Relaxed structures from a DFT study of interstitial H in amorphous In-Ga-Zn oxide (In:Ga:Zn = 2:1:3)

They can include metastable forms and reference structures, such as a clean host or a free molecule. Learned potentials proposed many of the starting structures, and made any amorphous part.

A periodic cell (Ga12HIn24O90Zn36, charge +1), relaxed in HSE06:
163
Lattice="12.7144 0 0 0 12.7144 0 0 0 12.7144" pbc="T T T"
O 9.6 3.462 0.015
O 1.763 3.254 0.101
Zn 10.175 11.023 0.113
O 12.143 11.244 0.332
O 9.119 0.034 0.572
Zn 7.735 9.19 0.611
Zn 12.614 9.291 0.628
O 11.842 1.52 0.677
Zn 5.27 11.208 0.93
O 5.873 0.289 0.977
Zn 9.908 1.856 0.993
In 3.465 4.185 1.097
O 2.325 5.963 1.094
Zn 4.624 7.385 1.128
Zn 10.088 7.457 1.086
O 1.773 9.278 1.056
O 1.866 0.526 1.266
O 9.64 9.441 1.263
Ga 0.096 12.71 1.25
Zn 0.245 2.989 1.361
In 7.132 5.825 1.436
O 6.546 7.834 1.382
O 11.791 4.607 1.504
Ga 0.447 6.003 1.496
O 12.042 7.603 1.579
O 5.08 5.498 1.836
O 7.117 10.646 1.777
In 7.581 0.021 2.115
O 9.024 6.044 2.162
O 4.299 10.504 2.505
Zn 2.47 1.441 2.926
O 9.732 2.34 2.9
In 2.608 9.305 2.888
O 6.925 1.815 2.993
O 3.608 3.274 2.954
O 12.232 12.48 2.982
O 0.98 2.78 3.135
In 10.394 4.46 3.076
O 4.325 7.91 3.075
In 6.091 9.222 3.096
In 9.213 10.13 3.347
O 0.752 5.839 3.401
Zn 10.618 0.719 3.545
Zn 11.826 7.944 3.533
Ga 4.868 6.177 3.584
O 9.037 12.193 3.574
O 7.974 8.558 3.698
Zn 5.145 2.231 3.817
H 1.211 7.194 3.822
O 3.9 0.776 4.007
In 2.141 4.418 3.982
O 1.152 8.21 3.98
Ga 8.033 2.663 4.132
O 6.537 6.026 4.25
O 10.752 6.397 4.2
In 8.568 6.678 4.345
O 8.697 4.398 4.424
O 10.865 9.368 4.379
O 2.127 10.728 4.414
In 4.156 11.543 4.43
O 6.132 10.751 4.503
Zn 0.003 2.515 4.801
O 3.646 5.614 4.773
In 0.351 11.942 4.792
O 11.275 3.708 4.918
O 1.183 1.089 5.337
O 6.21 3.005 5.309
O 11.174 0.299 5.435
In 12.147 5.603 5.58
O 8.672 1.89 5.698
O 1.104 4.238 5.819
O 8.687 10.518 5.834
Zn 6.388 4.857 5.922
In 1.505 9.013 5.989
In 9.108 12.546 5.962
Ga 6.798 10.706 6.202
Zn 3.879 6.84 6.255
O 8.814 7.429 6.316
In 10.081 9.051 6.297
O 0.076 10.552 6.266
In 9.576 3.821 6.38
O 3.513 8.698 6.362
O 0.313 7.254 6.465
O 4.478 11.216 6.468
Zn 6.654 1.729 6.695
O 7.111 12.447 6.857
Ga 1.835 1.556 6.966
O 5.547 6.262 7.1
Zn 11.494 1.049 7.175
O 7.914 4.825 7.213
O 3.027 2.91 7.308
O 11.007 5.119 7.334
O 6.392 9.296 7.345
Ga 2.049 4.427 7.394
O 2.815 6.051 7.744
In 7.257 7.342 7.745
Ga 4.564 9.547 7.717
Ga 4.063 12.364 7.81
O 2.302 0.067 7.94
O 10.438 2.642 7.935
O 0.287 1.863 7.999
O 9.923 12.707 7.964
O 5.086 1.14 8.124
O 10.866 9.585 8.134
Ga 12.564 10.355 8.071
O 1.202 9.121 8.23
In 0.74 6.927 8.476
O 7.635 2.015 8.556
Zn 11.939 3.645 8.665
Zn 10.01 5.936 8.748
Zn 6.659 0.212 8.845
Zn 7.276 3.981 8.839
O 0.856 4.731 8.803
Ga 9.346 1.546 8.882
Zn 4.069 2.574 9.042
O 4.565 11.039 8.975
In 4.472 6.101 9.075
O 8.918 7.555 9.186
O 4.193 8.383 9.197
O 12.416 11.634 9.346
Zn 1.122 0.701 9.421
O 5.38 4.056 9.375
O 11.609 6.929 9.563
Zn 10.465 11.813 9.623
O 6.3 6.903 9.72
Zn 2.443 9.083 9.753
O 8.741 4.759 10.023
In 10.499 8.693 10.044
O 2.413 2.353 10.127
O 1.673 7.367 10.341
O 7.36 12.091 10.337
O 10.049 0.967 10.513
O 12.03 3.482 10.734
Zn 7.744 10.352 10.669
In 1.44 4.118 10.816
O 3.411 5.159 10.848
Zn 4.11 11.501 10.763
In 8.005 6.625 10.913
Zn 5.397 8.508 10.885
O 9.728 10.515 10.88
O 2.267 10.574 10.972
Zn 12.658 7.332 11.239
Zn 0.396 11.108 11.193
O 0.642 0.49 11.271
Zn 5.235 4.361 11.308
O 4.205 0.57 11.442
Zn 11.728 1.643 11.374
O 12.105 9.143 11.413
Zn 8.347 0.528 11.544
O 7.378 8.714 11.47
O 7.118 2.017 11.589
Zn 8.091 3.66 11.605
Zn 2.579 6.588 11.9
O 9.87 6.674 12.025
O 4.923 10.277 12.025
In 2.409 1.357 12.075
In 10.985 4.826 12.09
O 6.893 5.221 12.177
O 0.227 5.713 12.187
O 4.025 7.817 12.152
Ga 5.56 1.459 12.353
Zn 3.101 9.588 12.463
O 4.677 3.057 12.621

A periodic cell (Ga12HIn24O90Zn36, charge +1), relaxed in r2SCAN:
163
Lattice="12.7144 0 0 0 12.7144 0 0 0 12.7144" pbc="T T T"
O 1.76 3.243 0.076
Zn 10.18 11.01 0.118
O 12.146 11.251 0.306
Zn 12.623 9.309 0.65
O 9.1 12.705 0.576
O 11.828 1.518 0.662
Zn 7.768 9.149 0.697
Zn 5.273 11.074 0.867
Zn 9.887 1.826 0.955
O 5.696 0.231 1.087
In 3.463 4.12 1.12
O 1.788 9.311 1.066
Ga 0.094 0.002 1.238
Zn 4.653 7.367 1.186
Zn 10.116 7.468 1.156
O 1.861 0.538 1.262
Zn 0.19 3.038 1.274
O 11.71 4.649 1.289
O 9.65 9.454 1.296
O 6.567 7.788 1.419
In 7.154 5.759 1.453
Ga 0.389 6.001 1.529
O 12.06 7.633 1.571
O 2.26 5.703 1.776
O 7.048 10.633 1.801
O 5.095 5.438 1.851
In 7.564 0 2.092
O 9.047 6.055 2.154
H 4.593 0.507 2.338
O 4.314 10.464 2.512
Zn 2.366 1.591 2.894
O 9.82 2.35 2.855
In 2.589 9.251 2.946
O 6.96 1.85 2.973
O 3.559 3.287 3.035
O 12.217 12.45 2.957
O 0.905 2.912 3.058
In 10.514 4.576 3.103
O 4.356 7.875 3.104
O 4.162 0.695 3.217
In 6.074 9.213 3.183
In 9.346 10.107 3.419
Zn 10.648 0.724 3.546
O 0.181 5.718 3.456
Ga 4.853 6.127 3.607
Zn 12.094 7.811 3.624
O 9.022 12.192 3.589
Zn 5.176 2.436 3.734
O 7.975 8.608 3.743
In 2.005 4.723 3.799
Ga 8.242 2.606 4.005
O 1.256 8.227 4.102
O 6.504 5.98 4.33
O 10.614 6.465 4.286
O 8.69 4.377 4.393
In 8.512 6.685 4.386
O 11.009 9.304 4.358
In 4.136 11.62 4.37
O 2.18 10.84 4.453
Zn 0.071 2.627 4.799
O 3.601 5.635 4.803
O 5.883 10.522 4.837
In 0.369 11.984 4.785
O 11.248 3.693 4.963
O 1.329 1.167 5.162
O 11.208 0.307 5.419
O 5.98 2.945 5.404
O 8.726 1.895 5.635
In 12.077 5.639 5.605
O 1.104 4.331 5.763
O 8.83 10.479 5.856
O 4.279 0.173 5.973
Zn 6.297 4.763 5.979
In 1.485 9.053 5.979
In 9.092 12.58 5.98
Zn 3.867 6.921 6.208
O 8.832 7.461 6.35
In 10.313 8.925 6.299
Ga 7.009 10.544 6.288
O 0.037 10.608 6.278
Zn 5.887 1.343 6.411
In 9.525 3.797 6.383
O 3.596 8.831 6.394
O 12.691 7.424 6.527
Ga 1.904 1.549 6.868
O 7.067 12.364 6.864
Zn 11.504 1.078 7.135
O 5.498 6.275 7.116
O 3.06 2.924 7.304
Ga 2.078 4.452 7.317
O 7.862 4.853 7.255
O 10.969 5.105 7.372
O 6.47 9.233 7.488
O 2.775 6.126 7.685
Ga 3.983 12.462 7.72
In 7.323 7.199 7.777
O 2.204 0.053 7.926
O 0.324 1.913 7.883
Ga 4.649 9.303 7.851
O 10.465 2.639 7.95
O 9.938 12.707 7.976
Ga 12.583 10.389 8.083
O 1.241 9.153 8.182
O 10.902 9.569 8.205
O 5.083 1.105 8.348
In 0.675 6.934 8.446
Zn 11.973 3.676 8.598
O 4.437 10.976 8.653
Zn 6.78 0.284 8.823
Zn 7.273 3.899 8.839
O 0.889 4.731 8.768
Zn 10.024 5.88 8.824
O 7.725 2.013 8.868
Ga 9.437 1.544 8.958
Zn 4.056 2.588 9.08
In 4.451 6.057 9.07
O 8.933 7.5 9.239
O 4.178 8.315 9.338
Zn 1.072 0.751 9.377
O 5.382 4.042 9.4
O 12.42 11.663 9.357
Zn 10.46 11.738 9.601
O 11.611 6.834 9.677
Zn 2.4 9.11 9.74
O 6.289 6.855 9.767
O 2.407 2.349 10.114
O 8.794 4.735 10.086
In 10.501 8.65 10.102
O 1.656 7.396 10.248
O 7.278 12.022 10.353
O 10.112 0.887 10.569
Zn 4.157 11.442 10.57
O 12.035 3.545 10.748
Zn 7.715 10.295 10.71
In 1.457 4.123 10.804
O 3.427 5.164 10.889
O 9.704 10.491 10.905
O 2.292 10.612 10.933
In 7.997 6.595 10.965
Zn 5.406 8.406 10.986
O 0.642 0.516 11.244
Zn 0.402 11.14 11.185
Zn 5.221 4.325 11.34
Zn 12.696 7.342 11.29
O 4.203 0.456 11.394
Zn 11.742 1.662 11.379
O 12.144 9.154 11.409
Zn 8.367 0.441 11.504
O 7.377 8.666 11.549
Zn 8.017 3.554 11.552
O 7.13 1.892 11.768
Zn 2.517 6.618 11.825
O 4.92 10.232 11.908
In 10.849 4.821 11.988
O 9.899 6.723 12.05
In 2.429 1.333 12.052
O 6.875 5.146 12.186
O 0.649 5.851 12.273
O 3.94 7.778 12.255
Ga 5.516 1.345 12.352
Zn 3.078 9.626 12.454
O 4.612 2.952 12.591
O 9.54 3.386 12.658

A periodic cell (Ga12HIn24O90Zn36, charge +1), relaxed in HSE06:
163
Lattice="12.7144 0 0 0 12.7144 0 0 0 12.7144" pbc="T T T"
O 1.773 3.232 0.071
Zn 10.184 11.001 0.09
O 12.146 11.248 0.305
O 9.098 12.704 0.561
O 11.848 1.512 0.668
Zn 7.742 9.158 0.688
Zn 12.629 9.302 0.65
Zn 5.278 11.096 0.871
Zn 9.908 1.819 0.961
O 5.719 0.248 1.087
In 3.465 4.125 1.114
Zn 10.117 7.454 1.139
O 1.786 9.323 1.077
O 1.857 0.537 1.25
Zn 4.627 7.384 1.206
Ga 0.094 12.706 1.244
Zn 0.211 3.029 1.287
O 9.636 9.447 1.273
O 11.714 4.636 1.357
O 6.545 7.81 1.428
In 7.137 5.799 1.451
Ga 0.381 6.007 1.563
O 12.049 7.631 1.588
O 2.253 5.694 1.747
O 7.055 10.643 1.813
O 5.093 5.461 1.855
In 7.579 0.004 2.078
O 9.022 6.06 2.162
H 4.638 0.519 2.337
O 4.325 10.473 2.507
Zn 2.4 1.601 2.854
O 9.838 2.329 2.857
In 2.583 9.301 2.949
O 6.986 1.84 2.974
O 3.58 3.303 3.018
O 12.232 12.442 2.964
O 0.948 2.919 3.059
In 10.495 4.572 3.124
O 4.351 7.899 3.121
O 4.19 0.709 3.202
In 6.065 9.232 3.188
In 9.322 10.101 3.36
O 0.231 5.75 3.486
Zn 10.644 0.684 3.562
Ga 4.863 6.154 3.607
Zn 12.076 7.832 3.643
O 9.016 12.166 3.568
Zn 5.201 2.451 3.721
O 7.962 8.618 3.745
In 2.03 4.725 3.796
Ga 8.272 2.589 3.995
O 1.216 8.325 4.084
O 6.516 5.986 4.315
O 10.616 6.446 4.297
O 8.696 4.363 4.384
In 8.515 6.694 4.371
O 10.931 9.299 4.378
O 2.204 10.893 4.402
In 4.139 11.646 4.354
Zn 0.107 2.647 4.79
O 3.606 5.655 4.787
O 5.845 10.518 4.846
In 0.39 11.979 4.782
O 11.261 3.694 4.954
O 1.304 1.155 5.187
O 11.192 0.256 5.43
O 5.965 2.946 5.409
O 8.755 1.893 5.623
In 12.103 5.618 5.596
O 1.131 4.301 5.755
O 8.76 10.519 5.876
O 4.269 0.157 5.98
Zn 6.33 4.766 5.961
In 1.49 8.999 5.999
In 9.072 12.589 5.993
Zn 3.875 6.891 6.239
O 8.777 7.466 6.338
In 10.165 8.984 6.281
O 0.115 10.601 6.266
Ga 6.949 10.578 6.302
Zn 5.843 1.355 6.423
In 9.538 3.802 6.372
O 3.576 8.802 6.426
O 0.178 7.297 6.516
Ga 1.887 1.54 6.879
O 7.045 12.388 6.862
Zn 11.487 1.077 7.122
O 5.522 6.274 7.128
O 7.879 4.834 7.232
O 3.048 2.903 7.315
Ga 2.083 4.437 7.317
O 10.974 5.107 7.357
O 6.445 9.252 7.501
O 2.822 6.073 7.724
Ga 3.969 12.453 7.723
In 7.304 7.22 7.788
O 2.198 0.051 7.932
O 0.308 1.901 7.887
O 10.46 2.646 7.94
Ga 4.626 9.296 7.872
O 9.916 0.005 7.973
O 10.9 9.551 8.133
Ga 12.579 10.374 8.052
O 1.21 9.125 8.2
O 5.064 1.091 8.358
In 0.699 6.903 8.468
Zn 11.978 3.671 8.593
O 4.408 10.97 8.662
Zn 6.775 0.295 8.829
Zn 7.275 3.909 8.828
O 0.902 4.716 8.772
Zn 10.014 5.878 8.815
Ga 9.431 1.56 8.948
O 7.722 2.018 8.873
Zn 4.055 2.588 9.081
In 4.475 6.044 9.083
O 8.931 7.521 9.232
O 12.406 11.626 9.345
Zn 1.068 0.749 9.373
O 5.378 4.046 9.411
O 4.17 8.301 9.352
O 11.605 6.857 9.638
Zn 10.464 11.775 9.605
Zn 2.384 9.093 9.744
O 6.296 6.856 9.773
In 10.522 8.673 10.039
O 2.409 2.338 10.123
O 8.751 4.751 10.052
O 1.634 7.383 10.275
O 7.279 12.021 10.351
O 10.108 0.899 10.554
Zn 4.145 11.446 10.592
Zn 7.733 10.289 10.682
O 12.06 3.551 10.752
In 1.472 4.103 10.801
O 3.42 5.156 10.912
O 9.712 10.483 10.866
O 2.285 10.598 10.936
In 8.017 6.598 10.955
Zn 5.395 8.401 11.008
O 0.63 0.51 11.231
Zn 0.397 11.132 11.177
Zn 12.655 7.325 11.28
O 4.195 0.465 11.432
Zn 11.732 1.673 11.387
Zn 5.243 4.338 11.351
O 12.112 9.139 11.416
Zn 8.351 0.464 11.494
O 7.376 8.665 11.54
Zn 8.057 3.579 11.57
O 7.127 1.923 11.772
Zn 2.498 6.602 11.836
O 4.912 10.235 11.923
In 2.407 1.32 12.046
In 10.929 4.815 12.043
O 9.911 6.663 12.055
O 6.904 5.168 12.198
O 0.575 5.833 12.289
O 3.92 7.773 12.269
Ga 5.517 1.37 12.363
Zn 3.071 9.62 12.456
O 4.642 2.983 12.613
O 9.619 3.351 12.601

A periodic cell (Ga12HIn24O90Zn36, charge +1), relaxed in r2SCAN:
163
Lattice="12.7144 0 0 0 12.7144 0 0 0 12.7144" pbc="T T T"
O 1.742 3.247 0.102
Zn 10.188 10.979 0.105
O 12.145 11.234 0.292
O 9.119 -0.001 0.604
O 11.831 1.495 0.638
Zn 12.649 9.293 0.624
Zn 7.778 9.145 0.679
Zn 5.3 11.09 0.844
Zn 9.912 1.839 0.966
O 1.807 9.375 1.047
O 5.742 0.254 1.064
In 3.436 4.183 1.089
O 2.287 5.964 1.117
Zn 10.113 7.442 1.129
O 1.872 0.519 1.225
Zn 4.609 7.391 1.174
Ga 0.103 12.694 1.213
Zn 0.178 3.005 1.302
O 9.658 9.437 1.283
O 11.678 4.575 1.375
In 7.128 5.778 1.423
Ga 0.382 5.967 1.433
O 6.548 7.802 1.391
O 12.065 7.605 1.519
O 5.064 5.464 1.846
O 7.064 10.638 1.786
In 7.584 12.7 2.121
O 9.018 6.042 2.151
H 4.614 0.531 2.323
O 4.34 10.499 2.491
Zn 2.367 1.556 2.848
O 9.783 2.319 2.864
In 2.602 9.312 2.931
O 12.249 12.451 2.944
O 6.943 1.831 2.971
O 3.545 3.32 3.004
O 0.906 2.843 3.083
In 10.45 4.499 3.088
O 4.341 7.889 3.093
O 4.168 0.721 3.192
In 6.082 9.205 3.152
O 0.467 5.746 3.325
In 9.37 10.072 3.419
Zn 10.66 0.702 3.521
Ga 4.866 6.157 3.606
Zn 12.154 7.793 3.57
O 9.058 12.162 3.579
O 7.989 8.578 3.698
Zn 5.159 2.419 3.775
In 2.039 4.576 3.922
Ga 8.183 2.596 4.045
O 1.258 8.301 4.081
O 10.716 6.405 4.185
O 6.519 5.987 4.309
In 8.558 6.668 4.343
O 11.038 9.259 4.337
O 8.684 4.37 4.398
O 2.225 10.883 4.44
In 4.183 11.645 4.38
Zn 0.012 2.528 4.801
O 3.616 5.629 4.793
O 5.864 10.457 4.823
In 0.402 11.97 4.777
O 11.264 3.688 4.939
O 1.346 1.155 5.174
O 11.247 0.312 5.394
O 6.051 2.922 5.397
O 8.76 1.887 5.632
In 12.08 5.621 5.6
O 1.08 4.318 5.801
O 8.862 10.423 5.804
In 9.116 12.546 5.939
O 4.343 0.227 5.963
Zn 6.305 4.766 5.953
In 1.497 9.026 5.987
Zn 3.864 6.909 6.218
Ga 7.03 10.539 6.245
O 8.885 7.415 6.305
In 10.338 8.908 6.283
O 0.086 10.601 6.288
In 9.529 3.782 6.386
O 3.59 8.818 6.396
Zn 6.093 1.306 6.473
O 0.01 7.396 6.514
O 7.124 12.351 6.668
Ga 1.923 1.545 6.873
Zn 11.517 1.046 7.141
O 5.493 6.262 7.106
O 7.869 4.888 7.217
O 3.051 2.953 7.288
Ga 2.046 4.459 7.361
O 10.97 5.082 7.355
O 6.483 9.219 7.447
O 2.76 6.133 7.704
In 7.338 7.193 7.73
Ga 4.054 12.488 7.699
Ga 4.665 9.314 7.834
O 2.268 0.074 7.943
O 0.335 1.895 7.878
O 10.457 2.601 7.924
O 9.96 12.671 7.934
Ga 12.597 10.369 8.088
O 1.232 9.106 8.221
O 10.904 9.579 8.183
O 5.071 1.172 8.376
In 0.687 6.936 8.469
Zn 11.95 3.632 8.612
O 4.457 10.987 8.63
O 7.707 2.074 8.691
Zn 7.269 3.97 8.812
O 0.85 4.742 8.78
Zn 10.033 5.887 8.8
Ga 9.382 1.492 8.879
Zn 3.992 2.651 9.066
In 4.452 6.072 9.079
O 8.931 7.502 9.203
O 4.184 8.32 9.316
O 12.426 11.659 9.344
Zn 1.078 0.734 9.367
O 5.377 4.053 9.392
Zn 6.523 0.767 9.491
O 11.601 6.877 9.621
Zn 10.456 11.728 9.576
O 6.301 6.862 9.742
Zn 2.409 9.053 9.78
O 8.768 4.738 10.042
O 2.367 2.392 10.121
In 10.486 8.662 10.075
O 1.668 7.341 10.353
O 7.313 12.067 10.411
O 10.069 0.88 10.516
Zn 4.125 11.458 10.538
O 11.993 3.447 10.684
Zn 7.695 10.326 10.704
In 1.384 4.156 10.827
O 3.413 5.159 10.886
In 8.001 6.593 10.941
O 9.698 10.495 10.891
O 2.297 10.602 10.913
Zn 5.442 8.435 10.954
O 0.647 0.489 11.234
Zn 0.407 11.121 11.171
Zn 11.722 1.611 11.339
Zn 5.204 4.334 11.331
Zn 12.661 7.33 11.282
O 4.208 0.495 11.356
O 12.144 9.152 11.387
O 7.024 1.87 11.466
Zn 8.014 3.549 11.503
O 7.398 8.68 11.523
Zn 8.421 0.443 11.569
Zn 2.58 6.605 11.928
O 4.953 10.294 11.867
In 2.414 1.353 12.028
In 10.89 4.789 12.001
O 9.86 6.687 12.042
O 0.209 5.662 12.138
O 6.87 5.125 12.169
O 4.017 7.843 12.203
Ga 5.501 1.373 12.364
Zn 3.12 9.646 12.442
O 4.634 2.979 12.628
O 9.518 3.358 12.623

A periodic cell (Ga12HIn24O90Zn36, charge +1), relaxed in HSE06:
163
Lattice="12.7144 0 0 0 12.7144 0 0 0 12.7144" pbc="T T T"
O 1.745 3.237 0.104
Zn 10.186 10.993 0.072
O 12.144 11.232 0.29
O 9.098 12.705 0.545
Zn 12.656 9.293 0.622
O 11.845 1.492 0.662
Zn 7.743 9.161 0.67
Zn 5.298 11.106 0.85
Zn 9.908 1.818 0.939
O 1.811 9.37 1.047
O 5.717 0.263 1.076
In 3.437 4.208 1.058
O 2.29 5.966 1.14
Zn 10.123 7.448 1.103
O 1.864 0.504 1.215
Zn 4.603 7.415 1.203
Ga 0.097 12.684 1.226
Zn 0.186 3.006 1.322
O 9.639 9.442 1.258
O 11.713 4.6 1.423
In 7.123 5.823 1.431
O 6.538 7.832 1.433
Ga 0.399 5.991 1.488
O 12.062 7.613 1.549
O 7.073 10.652 1.804
O 5.073 5.489 1.852
In 7.584 0.015 2.06
O 9.008 6.077 2.166
H 4.668 0.547 2.299
O 4.344 10.49 2.484
Zn 2.411 1.57 2.78
O 9.824 2.303 2.85
O 6.982 1.855 2.948
In 2.58 9.338 2.929
O 3.559 3.348 2.957
O 12.24 12.426 2.953
O 0.953 2.835 3.086
In 10.458 4.526 3.094
O 4.336 7.916 3.125
O 4.204 0.748 3.16
In 6.068 9.242 3.177
In 9.315 10.105 3.331
O 0.508 5.745 3.375
Zn 10.643 0.654 3.538
Ga 4.879 6.182 3.607
Zn 12.085 7.855 3.596
O 9.009 12.167 3.558
Zn 5.202 2.478 3.675
O 7.964 8.625 3.751
In 2.075 4.564 3.929
Ga 8.261 2.585 3.988
O 1.176 8.406 4.058
O 10.72 6.417 4.215
O 6.537 6 4.294
In 8.557 6.698 4.328
In 4.154 11.679 4.322
O 8.703 4.365 4.374
O 10.912 9.294 4.365
O 2.224 10.938 4.354
Zn 0.045 2.554 4.788
O 3.631 5.639 4.782
O 5.839 10.534 4.83
In 0.397 11.952 4.773
O 11.275 3.695 4.923
O 1.28 1.127 5.223
O 11.194 0.253 5.417
O 5.95 2.965 5.369
O 8.738 1.899 5.616
In 12.128 5.596 5.578
O 1.119 4.253 5.801
Zn 6.333 4.777 5.938
O 8.748 10.529 5.875
O 4.26 0.185 5.955
In 1.491 8.954 6.004
In 9.065 12.598 5.984
Zn 3.871 6.866 6.253
O 8.812 7.433 6.302
In 10.144 9.003 6.27
O 0.162 10.584 6.276
Ga 6.937 10.587 6.291
Zn 5.828 1.383 6.405
In 9.539 3.8 6.365
O 3.567 8.78 6.415
O 0.261 7.233 6.505
O 7.032 12.4 6.842
Ga 1.88 1.53 6.896
Zn 11.494 1.046 7.126
O 5.524 6.262 7.12
O 7.875 4.832 7.215
O 3.045 2.894 7.324
O 10.976 5.098 7.327
Ga 2.072 4.417 7.371
O 6.444 9.235 7.464
O 2.828 6.054 7.747
Ga 3.982 12.459 7.699
In 7.316 7.203 7.755
O 0.303 1.881 7.903
O 10.457 2.628 7.906
Ga 4.627 9.289 7.853
O 2.216 0.05 7.953
O 9.914 12.711 7.961
O 10.901 9.555 8.113
Ga 12.594 10.352 8.058
O 1.202 9.076 8.235
O 5.065 1.106 8.339
In 0.727 6.892 8.495
Zn 11.966 3.634 8.61
O 4.435 10.974 8.626
Zn 6.775 0.306 8.806
Zn 7.276 3.911 8.821
O 0.878 4.718 8.789
Zn 10.031 5.881 8.79
Ga 9.433 1.556 8.937
O 7.727 2.021 8.858
Zn 4.045 2.583 9.103
In 4.484 6.039 9.102
O 8.937 7.517 9.196
O 4.176 8.297 9.332
O 12.409 11.615 9.336
Zn 1.076 0.748 9.385
O 5.381 4.038 9.413
O 11.61 6.883 9.592
Zn 10.466 11.767 9.591
O 6.314 6.861 9.744
Zn 2.393 9.043 9.781
O 8.754 4.745 10.032
In 10.52 8.672 10.021
O 2.385 2.377 10.137
O 7.296 12.033 10.322
O 1.663 7.329 10.366
O 10.102 0.884 10.542
Zn 4.147 11.474 10.556
O 12.023 3.46 10.692
Zn 7.733 10.304 10.671
In 1.414 4.138 10.832
O 3.425 5.153 10.922
In 8.024 6.596 10.931
O 9.716 10.475 10.853
O 2.304 10.596 10.909
Zn 5.435 8.43 10.973
O 0.648 0.484 11.236
Zn 0.415 11.117 11.163
Zn 12.646 7.311 11.271
O 4.198 0.501 11.394
Zn 11.742 1.632 11.372
Zn 5.242 4.328 11.351
O 12.128 9.133 11.392
Zn 8.345 0.474 11.48
O 7.395 8.675 11.521
Zn 8.067 3.595 11.568
O 7.13 1.939 11.771
Zn 2.585 6.607 11.939
O 4.956 10.298 11.88
In 2.41 1.345 12.036
In 10.954 4.801 12.034
O 9.877 6.659 12.039
O 6.896 5.175 12.189
O 0.233 5.668 12.165
O 4.015 7.849 12.227
Ga 5.514 1.388 12.353
Zn 3.119 9.65 12.436
O 4.626 2.99 12.63
O 9.607 3.386 12.637

A periodic cell (Ga12HIn24O90Zn36, charge +1), relaxed in r2SCAN:
163
Lattice="12.7144 0 0 0 12.7144 0 0 0 12.7144" pbc="T T T"
O 1.747 3.254 0.096
Zn 10.164 11.021 0.143
O 12.134 11.233 0.321
O 9.096 0.026 0.599
Zn 7.743 9.18 0.619
Zn 12.608 9.283 0.65
O 11.851 1.492 0.656
Zn 9.918 1.838 0.901
Zn 5.228 11.212 0.929
O 5.786 0.325 1.081
In 3.449 4.189 1.087
Zn 4.603 7.402 1.149
Zn 10.088 7.477 1.107
O 1.766 9.285 1.051
O 2.298 5.974 1.153
Ga 0.134 12.689 1.223
O 1.902 0.512 1.263
Zn 0.224 2.983 1.343
O 9.627 9.45 1.291
O 11.747 4.582 1.39
In 7.127 5.812 1.429
O 6.537 7.827 1.368
Ga 0.414 5.991 1.503
O 12.034 7.59 1.563
O 7.073 10.646 1.731
O 5.065 5.49 1.83
O 9.027 6.07 2.148
In 7.537 12.702 2.148
O 4.266 10.473 2.5
O 9.841 2.295 2.838
Zn 2.44 1.434 2.95
In 2.54 9.274 2.941
O 3.592 3.289 2.962
O 12.273 12.417 2.955
O 6.92 1.858 3.106
O 0.948 2.743 3.114
In 10.489 4.561 3.061
O 4.329 7.886 3.1
In 6.058 9.236 3.085
O 0.493 5.653 3.387
In 9.22 10.101 3.416
Zn 10.681 0.636 3.463
Ga 4.846 6.149 3.591
Zn 12.013 7.898 3.589
O 9.037 12.209 3.58
Zn 5.129 2.24 3.732
O 7.918 8.548 3.717
Ga 8.337 2.588 3.94
In 2.078 4.466 3.941
O 3.895 0.814 4.027
O 1.124 8.314 4.045
O 10.715 6.425 4.211
O 6.522 5.939 4.261
In 8.554 6.677 4.347
O 8.706 4.361 4.352
O 10.879 9.303 4.382
O 6.193 10.843 4.444
In 4.168 11.563 4.41
O 2.164 10.828 4.451
Zn 12.683 2.506 4.789
O 3.641 5.571 4.806
In 0.38 11.94 4.802
O 11.245 3.694 4.919
O 1.187 1.117 5.323
O 11.159 0.354 5.399
In 12.157 5.62 5.557
O 8.511 1.913 5.67
O 5.589 3.01 5.692
O 1.092 4.23 5.822
O 8.702 10.49 5.814
In 9.12 12.537 5.949
Zn 6.321 4.921 5.96
In 1.452 9.017 5.967
H 4.715 2.99 6.139
Zn 3.837 6.884 6.223
Ga 6.784 10.731 6.184
O 8.811 7.4 6.34
In 10.141 9.014 6.321
O 12.713 10.579 6.291
In 9.559 3.827 6.36
O 3.499 8.737 6.365
O 0.162 7.31 6.515
O 4.568 11.238 6.454
Zn 6.721 1.71 6.731
O 7.147 12.447 6.892
Ga 1.85 1.574 6.95
O 5.509 6.323 7.111
Zn 11.527 1.039 7.161
O 7.836 4.72 7.162
O 3.088 2.926 7.258
O 10.989 5.111 7.333
O 6.388 9.318 7.335
Ga 2.057 4.435 7.377
O 2.787 6.082 7.721
Ga 4.556 9.55 7.716
In 7.242 7.393 7.763
Ga 4.076 12.367 7.795
O 2.31 0.071 7.913
O 10.435 2.619 7.896
O 0.306 1.87 7.997
O 9.956 12.691 7.954
Ga 12.554 10.357 8.098
O 5.091 1.145 8.151
O 1.206 9.133 8.236
O 10.845 9.595 8.201
In 0.72 6.934 8.484
O 7.647 1.996 8.592
Zn 11.924 3.651 8.633
Zn 10.025 5.95 8.744
O 0.855 4.718 8.785
Zn 6.641 0.201 8.882
Ga 9.37 1.526 8.886
Zn 7.263 3.963 8.85
O 4.558 11.04 8.969
Zn 4.072 2.562 9.081
In 4.435 6.13 9.09
O 8.913 7.54 9.188
O 4.191 8.393 9.21
Zn 1.118 0.668 9.41
O 5.369 4.056 9.371
O 12.425 11.657 9.361
O 11.604 6.894 9.613
Zn 10.457 11.764 9.613
O 6.284 6.909 9.732
Zn 2.441 9.095 9.762
O 8.741 4.749 10.005
O 2.414 2.356 10.108
In 10.477 8.665 10.111
O 1.696 7.366 10.339
O 7.342 12.08 10.367
O 10.061 0.94 10.52
O 12.007 3.461 10.697
Zn 7.719 10.345 10.707
In 1.42 4.129 10.811
Zn 4.099 11.495 10.752
O 3.407 5.167 10.874
In 7.989 6.616 10.921
Zn 5.391 8.511 10.9
O 9.713 10.518 10.919
O 2.268 10.585 10.977
Zn 0.391 11.095 11.203
O 0.667 0.483 11.275
Zn 11.754 1.623 11.349
Zn 5.217 4.361 11.309
Zn 12.692 7.349 11.267
O 4.236 0.56 11.42
O 12.128 9.151 11.412
Zn 8.368 0.5 11.548
O 7.374 8.7 11.48
O 7.128 1.978 11.626
Zn 8.064 3.635 11.567
Zn 2.553 6.59 11.938
In 10.96 4.838 12.023
O 9.867 6.721 12.013
O 4.925 10.276 12.018
In 2.438 1.366 12.071
O 0.256 5.697 12.149
O 6.875 5.19 12.164
O 4.015 7.811 12.162
Ga 5.561 1.44 12.376
Zn 3.101 9.595 12.484
O 4.654 3.034 12.609
O 9.567 3.46 12.699
